Relaxed structures from a DFT study of interstitial H at the intrinsic stacking fault on (111) in GaP (F-43m)

They can include metastable forms, forms that only their symmetry keeps from distorting, and reference structures, such as a clean host or a free molecule. Many lattices were held, and may come from another functional. Learned potentials proposed many of the starting structures, and made any amorphous part.

A periodic cell with the fault and a point defect at one site (96 Ga, 1 H and 96 P atoms, charge +1), relaxed in r2SCAN:
193
Lattice="11.5961 -6.695 0 0 13.3901 0 0 0 25.2799" pbc="T T T"
Ga 9.663 -3.33 0.013
Ga 3.972 -0.029 0.007
Ga 9.622 3.294 -0.002
Ga 1.958 3.45 0.009
Ga 7.664 6.686 -0.002
Ga 1.948 10.034 0.013
Ga 11.118 6.42 0.188
P 9.644 -3.345 2.366
P 3.859 -0.002 2.359
P 7.722 -0.006 2.357
P 11.588 -0.006 2.357
P 1.927 3.343 2.361
P 5.792 3.344 2.357
P 9.65 3.335 2.362
P 3.855 6.691 2.357
P 7.712 6.69 2.363
P 11.567 6.679 2.433
P 1.925 10.025 2.365
P 5.788 10.039 2.357
Ga 11.575 -4.438 3.154
Ga 5.794 -1.123 3.157
Ga 9.654 -1.111 3.158
Ga 3.863 2.231 3.154
Ga 7.716 2.221 3.157
Ga 11.584 2.22 3.157
Ga 9.611 5.549 3.2
Ga 1.924 5.58 3.157
Ga 5.781 5.573 3.158
Ga 3.864 8.917 3.158
Ga 7.714 8.922 3.157
Ga 1.944 12.245 3.153
P 11.589 -4.467 5.513
P 5.79 -1.119 5.516
P 9.655 -1.118 5.517
P 3.859 2.229 5.513
P 7.721 2.226 5.517
P 11.588 2.227 5.516
P 1.924 5.576 5.516
P 5.787 5.576 5.518
P 9.645 5.57 5.545
P 3.858 8.923 5.517
P 7.72 8.924 5.516
P 1.925 12.272 5.512
Ga 7.723 -2.234 6.306
Ga 11.588 -2.233 6.307
Ga 1.928 1.115 6.303
Ga 5.79 1.111 6.307
Ga 9.654 1.113 6.308
Ga 3.856 4.46 6.308
Ga 7.709 4.452 6.319
Ga 11.591 4.456 6.307
Ga 1.926 7.807 6.307
Ga 5.789 7.807 6.308
Ga 9.653 7.813 6.308
Ga 3.859 11.154 6.306
P 7.724 -2.233 8.667
P 11.589 -2.234 8.667
P 1.926 1.115 8.664
P 5.791 1.114 8.668
P 9.657 1.114 8.668
P 3.858 4.461 8.668
P 7.721 4.46 8.676
P 11.591 4.462 8.667
P 1.927 7.809 8.667
P 5.791 7.81 8.668
P 9.657 7.811 8.668
P 3.858 11.157 8.666
Ga 9.657 -3.347 9.461
Ga 3.859 -0.002 9.46
Ga 7.724 -0.001 9.46
Ga 11.59 -0.001 9.46
Ga 1.926 3.346 9.46
Ga 5.788 3.344 9.466
Ga 9.658 3.345 9.46
Ga 3.859 6.693 9.461
Ga 7.724 6.695 9.461
Ga 11.591 6.694 9.459
Ga 1.927 10.04 9.461
Ga 5.792 10.042 9.46
P 11.594 -6.694 11.834
P 5.796 -3.347 11.834
P 9.661 -3.346 11.835
P 3.862 0 11.835
P 7.728 0.001 11.834
P 11.594 0.001 11.835
P 1.93 3.348 11.835
P 5.795 3.348 11.839
P 9.663 3.348 11.834
P 3.863 6.696 11.835
P 7.729 6.697 11.834
P 1.931 10.043 11.835
Ga 9.662 -5.578 12.627
Ga 3.864 -2.231 12.627
Ga 7.729 -2.231 12.628
Ga 11.594 -2.231 12.627
Ga 1.931 1.117 12.628
Ga 5.796 1.115 12.628
Ga 9.661 1.116 12.627
Ga 3.862 4.465 12.628
Ga 7.731 4.465 12.624
Ga 1.931 7.811 12.628
Ga 5.796 7.812 12.627
Ga -0.001 11.159 12.627
P 9.668 -5.576 15.004
P 3.87 -2.23 15.004
P 7.734 -2.229 15.004
P 1.937 1.119 15.005
P 5.802 1.118 15.004
P 9.666 1.118 15.004
P 0.003 4.467 15.004
P 3.868 4.467 15.005
P 7.739 4.469 14.999
P 1.936 7.813 15.005
P 5.801 7.814 15.004
P 0.005 11.161 15.004
Ga 5.802 -3.345 15.791
Ga 9.667 -3.344 15.788
Ga 0.004 0.003 15.789
Ga 3.87 0.001 15.789
Ga 7.735 0.002 15.79
Ga 9.669 3.35 15.787
Ga 1.935 3.352 15.789
Ga 5.807 3.353 15.779
Ga 0.003 6.699 15.791
Ga 3.869 6.698 15.791
Ga 7.735 6.7 15.787
Ga 1.937 10.045 15.788
P 5.816 3.358 18.144
P 5.804 -3.346 18.16
P 9.669 -3.343 18.157
P 0.006 0.003 18.159
P 3.872 0.003 18.158
P 7.736 0.002 18.159
P 9.671 3.349 18.155
P 1.939 3.352 18.158
P 0.005 6.699 18.16
P 3.87 6.698 18.159
P 7.736 6.7 18.156
P 1.94 10.044 18.157
Ga 7.738 -4.46 18.941
Ga 1.938 -1.116 18.935
Ga 5.805 -1.114 18.941
Ga 9.669 -1.113 18.941
Ga 0.004 2.236 18.936
Ga 3.887 2.244 18.911
Ga 7.74 2.234 18.937
Ga 1.938 5.583 18.942
Ga 5.805 5.585 18.938
Ga 9.667 5.581 18.93
Ga 0.007 8.931 18.941
Ga 3.872 8.929 18.942
P 7.741 -4.46 21.315
P 1.941 -1.118 21.313
P 5.807 -1.117 21.314
P 9.67 -1.114 21.313
P 0.003 2.238 21.314
P 7.743 2.234 21.309
P 3.91 2.257 21.277
P 1.937 5.586 21.314
P 5.807 5.587 21.31
P 9.657 5.574 21.305
P 0.009 8.932 21.315
P 3.872 8.929 21.313
Ga 1.974 1.138 21.988
Ga 3.877 -2.232 22.099
Ga 7.741 -2.229 22.103
Ga 5.818 1.113 22.093
Ga 9.672 1.118 22.096
Ga 0.006 4.472 22.099
Ga 3.873 4.481 22.094
Ga 7.727 4.46 22.101
Ga 11.588 4.474 22.078
Ga 1.941 7.817 22.103
Ga 5.805 7.816 22.096
Ga 9.669 7.797 22.078
P 2.224 1.282 24.35
P 7.733 -2.238 24.473
P 11.592 -2.231 24.471
P 5.847 1.123 24.466
P 9.669 1.09 24.466
P 11.575 4.393 24.464
P 3.893 4.498 24.467
P 7.727 4.461 24.473
P 1.929 7.816 24.473
P 5.778 7.827 24.467
P 9.591 7.828 24.463
P 3.865 11.155 24.471
H 1.065 0.593 24.791
Ga 5.802 -3.344 25.275
Ga 7.751 -0.014 25.274
Ga 5.801 3.35 25.276
Ga 0.006 6.696 25.275
Ga 3.862 6.718 25.274

A periodic cell with the fault and a point defect at one site (96 Ga, 1 H and 96 P atoms, charge +1), relaxed in r2SCAN:
193
Lattice="11.5961 -6.695 0 0 13.3901 0 0 0 25.2799" pbc="T T T"
Ga 9.661 -3.323 0.006
Ga 1.906 3.444 0.043
Ga 1.952 10.027 0.006
Ga 3.939 -0.077 0.051
Ga 11.328 6.536 0.093
P 5.803 -3.346 2.358
P 9.659 -3.341 2.362
P 0.022 0.011 2.385
P 3.878 -0.003 2.391
P 7.74 0.003 2.357
P 9.67 3.349 2.355
P 1.937 3.36 2.385
P 5.804 3.35 2.357
P 0.005 6.698 2.358
P 3.873 6.7 2.356
P 7.735 6.698 2.355
P 1.938 10.035 2.363
Ga 7.731 -4.462 3.155
Ga 11.591 -4.433 3.161
Ga 5.821 -1.121 3.165
Ga 9.669 -1.108 3.157
Ga 3.878 2.24 3.159
Ga 7.734 2.232 3.152
Ga 1.94 5.599 3.163
Ga 5.8 5.581 3.152
Ga 9.651 5.571 3.161
Ga 0.002 8.925 3.156
Ga 3.876 8.925 3.157
Ga 1.956 12.252 3.163
P 7.733 -4.463 5.515
P 1.936 -1.115 5.519
P 5.807 -1.116 5.522
P 9.668 -1.115 5.516
P 0.002 2.232 5.518
P 3.871 2.234 5.517
P 7.736 2.233 5.512
P 1.938 5.585 5.521
P 5.803 5.581 5.512
P 9.67 5.582 5.518
P 0.003 8.927 5.515
P 3.87 8.929 5.516
Ga 9.664 -5.575 6.307
Ga 3.872 -2.231 6.307
Ga 7.738 -2.232 6.309
Ga 1.938 1.119 6.305
Ga 5.805 1.118 6.306
Ga 9.667 1.117 6.306
Ga 0.004 4.467 6.306
Ga 3.87 4.467 6.306
Ga 7.733 4.463 6.303
Ga 1.937 7.816 6.309
Ga 5.801 7.811 6.306
Ga 0.005 11.156 6.308
P 9.664 -5.579 8.667
P 3.868 -2.23 8.667
P 7.734 -2.232 8.669
P 1.934 1.116 8.666
P 5.802 1.117 8.666
P 9.666 1.116 8.667
P 0.002 4.464 8.667
P 3.868 4.464 8.666
P 7.734 4.464 8.664
P 1.935 7.813 8.668
P 5.8 7.811 8.666
P 0.002 11.159 8.668
Ga 5.8 -3.347 9.46
Ga 9.666 -3.347 9.461
Ga 0.001 0.001 9.46
Ga 3.868 0.002 9.459
Ga 7.734 0 9.46
Ga 1.935 3.348 9.458
Ga 5.801 3.349 9.459
Ga 9.665 3.347 9.46
Ga 0.002 6.696 9.46
Ga 3.867 6.696 9.459
Ga 7.732 6.695 9.459
Ga 1.935 10.044 9.461
P 11.595 -6.695 11.834
P 5.797 -3.348 11.834
P 9.663 -3.348 11.835
P 3.865 0.001 11.833
P 7.731 0 11.834
P 1.932 3.348 11.833
P 5.798 3.348 11.833
P 9.663 3.347 11.834
P -0.001 6.695 11.834
P 3.865 6.695 11.833
P 7.729 6.695 11.834
P 1.932 10.043 11.835
Ga 3.865 -2.231 12.626
Ga 7.729 -2.231 12.626
Ga 1.932 1.116 12.625
Ga 5.798 1.116 12.625
Ga 9.663 1.116 12.627
Ga -0.001 4.463 12.625
Ga 3.864 4.463 12.625
Ga 7.731 4.463 12.626
Ga 11.595 4.463 12.627
Ga 1.932 7.811 12.626
Ga 5.797 7.811 12.627
Ga 9.661 7.81 12.626
P 7.725 -2.231 15.002
P 11.592 -2.232 15.002
P 1.929 1.115 15.002
P 5.795 1.116 15.002
P 9.659 1.115 15.004
P 3.862 4.463 15.002
P 7.729 4.464 15.002
P 11.592 4.461 15.004
P 1.929 7.808 15.002
P 5.794 7.81 15.004
P 9.658 7.81 15.003
P 3.862 11.157 15.002
Ga 9.657 -3.346 15.784
Ga 3.862 -0.001 15.785
Ga 7.726 0 15.789
Ga 11.592 -0.001 15.789
Ga 1.928 3.348 15.784
Ga 5.797 3.348 15.784
Ga 9.659 3.345 15.79
Ga 3.861 6.694 15.789
Ga 7.725 6.694 15.789
Ga 11.592 6.694 15.785
Ga 1.929 10.04 15.785
Ga 5.794 10.041 15.789
P 9.653 -3.345 18.151
P 3.863 -0.001 18.154
P 7.725 -0.001 18.158
P 11.591 -0.001 18.158
P 1.929 3.349 18.153
P 5.799 3.35 18.151
P 9.657 3.343 18.159
P 3.86 6.693 18.158
P 7.723 6.694 18.159
P 11.59 6.693 18.155
P 1.928 10.036 18.153
P 5.793 10.041 18.158
Ga 11.587 -4.46 18.919
Ga 5.794 -1.118 18.94
Ga 9.658 -1.115 18.94
Ga 3.869 2.235 18.921
Ga 7.724 2.229 18.944
Ga 11.591 2.23 18.939
Ga 1.928 5.579 18.939
Ga 5.791 5.577 18.944
Ga 9.655 5.576 18.932
Ga 3.862 8.924 18.941
Ga 7.726 8.925 18.939
Ga 1.929 12.268 18.921
P 11.564 -4.449 21.294
P 5.796 -1.12 21.313
P 9.656 -1.116 21.312
P 3.855 2.228 21.29
P 7.715 2.226 21.318
P 11.588 2.224 21.312
P 1.927 5.581 21.312
P 5.785 5.571 21.317
P 9.647 5.571 21.306
P 3.86 8.923 21.313
P 7.719 8.925 21.312
P 1.927 12.245 21.297
Ga 1.89 1.097 21.981
Ga 7.729 -2.234 22.103
Ga 11.592 -2.219 22.098
Ga 5.785 1.105 22.106
Ga 9.653 1.115 22.098
Ga 3.849 4.46 22.105
Ga 7.715 4.456 22.101
Ga 11.579 4.458 22.071
Ga 1.929 7.812 22.103
Ga 5.79 7.804 22.098
Ga 9.649 7.8 22.071
Ga 3.872 11.152 22.097
H 3.232 1.823 23.909
P 2.066 1.196 24.425
P 9.646 -5.553 24.453
P 7.734 -2.228 24.472
P 11.578 -2.212 24.47
P 5.815 1.101 24.486
P 9.674 1.117 24.468
P 3.863 4.484 24.484
P 7.723 4.458 24.472
P 1.939 7.811 24.473
P 5.806 7.818 24.468
P 0.012 11.126 24.453
P 3.873 11.132 24.469
Ga 5.815 -3.352 25.276
Ga 7.753 0 25.273
Ga 5.789 3.341 25.277
Ga 9.642 3.334 25.274
Ga 0.006 6.711 25.276
Ga 3.878 6.712 25.273
Ga 7.711 6.683 25.273

A periodic cell with the fault and a point defect at one site (96 Ga, 1 H and 96 P atoms, charge +1), relaxed in r2SCAN:
193
Lattice="11.5961 -6.695 0 0 13.3901 0 0 0 25.2799" pbc="T T T"
P 9.67 -3.354 2.354
P 3.871 -0.008 2.353
P 7.734 -0.006 2.353
P 1.938 3.341 2.354
P 5.804 3.341 2.352
P 9.669 3.342 2.356
P 0.004 6.69 2.353
P 3.871 6.689 2.352
P 7.74 6.69 2.351
P 1.938 10.034 2.353
P 5.805 10.035 2.356
P 0.006 13.384 2.354
Ga 5.804 -1.123 3.138
Ga 9.667 -1.121 3.133
Ga 0.006 2.225 3.138
Ga 3.872 2.224 3.133
Ga 7.737 2.226 3.137
Ga 1.938 5.574 3.133
Ga 5.808 5.575 3.128
Ga 9.671 5.574 3.139
Ga 0.006 8.921 3.139
Ga 3.871 8.92 3.137
Ga 7.739 8.92 3.139
Ga 1.939 12.265 3.134
P 7.744 -4.469 5.509
P 5.807 -1.124 5.509
P 9.667 -1.12 5.502
P 0.009 2.225 5.509
P 3.875 2.223 5.503
P 7.74 2.226 5.507
P 1.94 5.575 5.503
P 5.816 5.578 5.496
P 9.675 5.576 5.51
P 0.007 8.921 5.509
P 3.875 8.92 5.507
P 1.941 12.262 5.503
Ga 9.676 -5.584 6.299
Ga 7.74 -2.238 6.292
Ga 1.943 1.102 6.279
Ga 5.809 1.108 6.288
Ga 9.671 1.109 6.29
Ga 0.002 4.462 6.279
Ga 3.883 4.462 6.256
Ga 7.744 4.458 6.285
Ga 1.942 7.807 6.287
Ga 5.81 7.808 6.285
Ga 0.009 11.152 6.293
Ga 3.873 11.151 6.29
P 3.916 4.481 8.631
P 9.681 -5.581 8.673
P 7.745 -2.235 8.664
P 1.95 1.103 8.651
P 5.811 1.106 8.66
P 9.672 1.109 8.661
P 0.008 4.467 8.651
P 7.754 4.463 8.657
P 1.942 7.809 8.66
P 5.821 7.813 8.657
P 0.014 11.154 8.665
P 3.875 11.151 8.661
Ga 1.987 3.366 9.323
Ga 5.827 3.341 9.421
Ga 0.009 6.694 9.449
Ga 3.885 6.705 9.421
Ga 5.809 -3.349 9.451
Ga 9.674 -3.349 9.466
Ga 0.014 -0.009 9.467
Ga 3.879 -0.01 9.45
Ga 7.743 -0.007 9.458
Ga 9.678 3.339 9.451
Ga 7.747 6.692 9.455
Ga 1.944 10.038 9.458
H 0.559 2.543 11.158
P 1.685 3.194 11.727
P 3.881 -0.033 11.833
P 7.723 -0.018 11.839
P 11.586 0.014 11.833
P 5.819 3.304 11.812
P 9.65 3.319 11.832
P 3.848 6.718 11.812
P 7.736 6.686 11.836
P 1.923 10.028 11.839
P 5.776 10.028 11.831
P 9.624 -3.344 11.854
P 11.59 6.642 11.855
Ga 7.693 -2.246 12.647
Ga 9.643 1.101 12.649
Ga 11.574 4.421 12.648
Ga 7.754 4.462 12.646
Ga 5.818 7.814 12.645
Ga 3.852 11.132 12.648
Ga 11.508 -2.174 12.687
Ga 1.948 0.995 12.687
Ga 5.797 1.075 12.662
Ga 4.179 4.633 12.747
Ga 1.907 7.813 12.662
Ga 9.671 7.804 12.65
P 7.717 -2.245 15.019
P 11.577 -2.232 15.039
P 1.931 1.085 15.039
P 5.794 1.097 15.027
P 9.655 1.101 15.021
P 3.858 4.449 15.038
P 11.587 4.443 15.02
P 7.728 4.451 15.017
P 1.923 7.801 15.027
P 5.795 7.798 15.016
P 9.659 7.798 15.021
P 3.858 11.143 15.021
Ga 9.643 -3.364 15.82
Ga 3.869 -0.024 15.832
Ga 7.729 -0.018 15.821
Ga 11.586 0 15.832
Ga 1.897 3.317 15.805
Ga 5.812 3.32 15.823
Ga 9.659 3.33 15.819
Ga 3.858 6.706 15.824
Ga 7.727 6.682 15.816
Ga 11.58 6.67 15.821
Ga 1.925 10.035 15.822
Ga 5.789 10.031 15.818
P 9.658 -3.358 18.178
P 3.865 -0.015 18.186
P 7.727 -0.012 18.18
P 11.591 -0.007 18.186
P 1.933 3.339 18.165
P 5.795 3.337 18.179
P 9.658 3.337 18.178
P 3.863 6.684 18.18
P 7.729 6.685 18.175
P 11.593 6.682 18.178
P 1.928 10.032 18.18
P 5.794 10.03 18.177
Ga 11.593 -4.474 18.961
Ga 5.798 -1.13 18.972
Ga 9.659 -1.127 18.971
Ga 3.863 2.219 18.965
Ga 7.73 2.219 18.969
Ga 11.591 2.226 18.973
Ga 1.928 5.57 18.966
Ga 5.799 5.571 18.968
Ga 9.66 5.568 18.969
Ga 3.862 8.919 18.969
Ga 7.727 8.916 18.969
Ga 1.929 12.262 18.971
P 5.798 -1.127 21.332
P 9.662 -1.125 21.332
P 0.001 2.223 21.324
P 3.863 2.224 21.327
P 7.728 2.223 21.33
P 11.594 2.224 21.333
P 1.932 5.569 21.327
P 5.797 5.57 21.329
P 9.662 5.57 21.33
P 3.865 8.917 21.33
P 7.73 8.918 21.33
P 1.932 12.265 21.332
Ga 7.731 -2.241 22.12
Ga 1.932 1.108 22.116
Ga 5.796 1.106 22.116
Ga 9.661 1.108 22.119
Ga 0 4.454 22.117
Ga 3.865 4.455 22.117
Ga 7.731 4.455 22.118
Ga 1.932 7.802 22.116
Ga 5.798 7.802 22.118
Ga 9.665 7.803 22.114
Ga 3.865 11.149 22.119
Ga -0.001 11.15 22.12
P 7.734 -2.241 24.483
P 1.936 1.108 24.481
P 5.8 1.107 24.48
P 9.666 1.108 24.482
P 0.003 4.455 24.481
P 3.868 4.455 24.481
P 7.734 4.455 24.482
P 1.935 7.802 24.48
P 5.801 7.802 24.482
P 9.669 7.803 24.478
P 3.869 11.149 24.483
P 0.003 11.15 24.483
Ga 9.668 -3.356 25.267
Ga 3.869 -0.009 25.266
Ga 7.733 -0.008 25.266
Ga 1.936 3.339 25.267
Ga 5.802 3.339 25.265
Ga 9.667 3.34 25.268
Ga 0.003 6.687 25.266
Ga 3.869 6.687 25.265
Ga 7.737 6.688 25.264
Ga 1.936 10.033 25.266
Ga 5.803 10.034 25.269
Ga 0.004 13.382 25.267

A periodic cell with the fault and a point defect at one site (96 Ga, 1 H and 96 P atoms, charge +1), relaxed in r2SCAN:
193
Lattice="11.5961 -6.695 0 0 13.3901 0 0 0 25.2799" pbc="T T T"
P 5.792 -3.342 2.34
P 9.662 -3.344 2.343
P 0.001 0.001 2.343
P 3.868 0.002 2.342
P 7.731 0.001 2.347
P 9.663 3.347 2.343
P 1.935 3.35 2.343
P 5.805 3.353 2.34
P 0.001 6.689 2.34
P 3.866 6.696 2.347
P 7.729 6.697 2.343
P 1.934 10.042 2.343
Ga 7.724 -4.457 3.111
Ga 1.936 -1.116 3.118
Ga 5.799 -1.113 3.129
Ga 9.663 -1.114 3.129
Ga 0 2.236 3.118
Ga 3.873 2.237 3.111
Ga 7.732 2.232 3.129
Ga 1.935 5.581 3.129
Ga 5.798 5.582 3.129
Ga 9.662 5.58 3.118
Ga 0.001 8.921 3.111
Ga 3.865 8.927 3.129
P 7.708 -4.447 5.479
P 1.938 -1.115 5.49
P 5.799 -1.111 5.501
P 9.663 -1.113 5.501
P 0 2.24 5.49
P 3.888 2.248 5.48
P 7.732 2.233 5.501
P 1.935 5.582 5.501
P 5.798 5.583 5.501
P 9.659 5.58 5.49
P 0 8.905 5.48
P 3.865 8.929 5.501
Ga 9.637 -5.56 6.222
Ga 1.959 1.134 6.223
Ga 0 11.132 6.223
Ga 3.87 -2.231 6.282
Ga 7.731 -2.224 6.288
Ga 5.802 1.117 6.289
Ga 9.66 1.117 6.288
Ga 0.001 4.472 6.282
Ga 3.865 4.471 6.289
Ga 7.726 4.464 6.282
Ga 1.937 7.812 6.288
Ga 5.794 7.812 6.288
P 9.606 -5.543 8.611
P 1.983 1.15 8.61
P -0.001 11.1 8.611
P 3.876 -2.234 8.654
P 7.73 -2.228 8.658
P 5.795 1.119 8.659
P 9.662 1.12 8.659
P 0 4.48 8.654
P 3.863 4.466 8.66
P 7.719 4.46 8.653
P 1.932 7.816 8.659
P 5.797 7.814 8.658
Ga 11.59 -6.691 8.867
Ga 5.806 -3.349 9.464
Ga 9.672 -3.315 9.459
Ga 3.881 -0.018 9.46
Ga 7.73 0.004 9.458
Ga 5.789 3.346 9.465
Ga 9.635 3.346 9.46
Ga 1.922 3.377 9.461
Ga -0.001 6.709 9.465
Ga 3.864 6.698 9.458
Ga 7.71 6.676 9.459
Ga 1.961 10.042 9.459
H 0.061 0.006 10.764
P 5.797 -3.344 11.839
P 9.664 -3.336 11.835
P 3.869 -0.001 11.838
P 7.731 0.004 11.833
P 9.658 3.349 11.836
P 1.931 3.356 11.838
P 5.798 3.351 11.839
P 0 6.697 11.839
P 3.865 6.698 11.833
P 7.724 6.693 11.835
P 1.939 10.043 11.836
P 0.005 0.004 12.181
Ga 7.725 -2.223 12.64
Ga 5.804 1.119 12.64
Ga 9.661 1.112 12.64
Ga 3.869 4.471 12.64
Ga 7.727 4.464 12.65
Ga 1.935 7.807 12.64
Ga 5.791 7.815 12.64
Ga 9.585 -5.531 12.694
Ga 3.868 -2.231 12.65
Ga 2.014 1.165 12.712
Ga 0 4.47 12.65
Ga 0.001 11.07 12.702
P 3.865 -2.23 15.021
P 7.73 -2.229 15.012
P 5.8 1.117 15.013
P 9.663 1.116 15.013
P 0 4.464 15.02
P 3.867 4.466 15.013
P 7.731 4.465 15.02
P 1.934 7.81 15.013
P 5.797 7.812 15.013
P 9.65 -5.57 15.053
P 1.951 1.128 15.065
P 0 11.141 15.058
Ga 5.8 -3.347 15.809
Ga 9.66 -3.332 15.825
Ga 0.001 0.001 15.822
Ga 3.883 -0.004 15.829
Ga 7.732 0.001 15.808
Ga 5.797 3.347 15.809
Ga 9.652 3.338 15.826
Ga 1.937 3.366 15.829
Ga 0.001 6.698 15.809
Ga 3.866 6.696 15.808
Ga 7.717 6.692 15.824
Ga 1.945 10.032 15.826
P 5.798 -3.349 18.17
P 9.662 -3.344 18.18
P -0.001 -0.001 18.178
P 3.871 -0.003 18.184
P 7.731 -0.001 18.169
P 5.797 3.346 18.17
P 9.659 3.343 18.182
P 1.933 3.353 18.184
P 0 6.695 18.17
P 3.865 6.695 18.169
P 7.726 6.693 18.18
P 1.936 10.038 18.182
Ga 7.729 -4.463 18.962
Ga 1.935 -1.118 18.963
Ga 5.803 -1.119 18.964
Ga 9.663 -1.112 18.963
Ga 0 2.234 18.963
Ga 3.867 2.232 18.963
Ga 7.726 2.228 18.963
Ga 1.933 5.585 18.964
Ga 5.794 5.576 18.963
Ga 9.66 5.577 18.962
Ga 0 8.924 18.963
Ga 3.869 8.923 18.963
P 7.73 -4.464 21.325
P 1.932 -1.117 21.324
P 5.8 -1.118 21.326
P 9.663 -1.115 21.324
P 0 2.23 21.324
P 3.866 2.231 21.325
P 7.729 2.229 21.325
P 1.933 5.58 21.326
P 5.797 5.577 21.324
P 9.664 5.578 21.324
P 0 8.925 21.325
P 3.867 8.925 21.325
Ga 9.663 -5.58 22.108
Ga 3.866 -2.233 22.106
Ga 7.732 -2.233 22.11
Ga 1.934 1.115 22.108
Ga 5.798 1.114 22.11
Ga 9.663 1.115 22.11
Ga 0 4.463 22.106
Ga 3.865 4.463 22.11
Ga 7.731 4.462 22.106
Ga 1.934 7.811 22.11
Ga 5.798 7.809 22.11
Ga 0 11.156 22.108
P 9.663 -5.579 24.474
P 3.864 -2.231 24.47
P 7.731 -2.232 24.475
P 1.934 1.116 24.474
P 5.799 1.115 24.475
P 9.664 1.115 24.474
P 0 4.461 24.471
P 3.866 4.464 24.475
P 7.733 4.464 24.471
P 1.933 7.81 24.475
P 5.798 7.81 24.474
P 0 11.157 24.474
Ga 5.796 -3.346 25.252
Ga 9.664 -3.347 25.255
Ga 0.001 0 25.254
Ga 3.867 -0.001 25.255
Ga 7.731 0 25.258
Ga 1.934 3.348 25.255
Ga 5.801 3.349 25.253
Ga 9.664 3.347 25.255
Ga 0 6.692 25.253
Ga 3.866 6.695 25.258
Ga 7.731 6.695 25.255
Ga 1.934 10.042 25.255
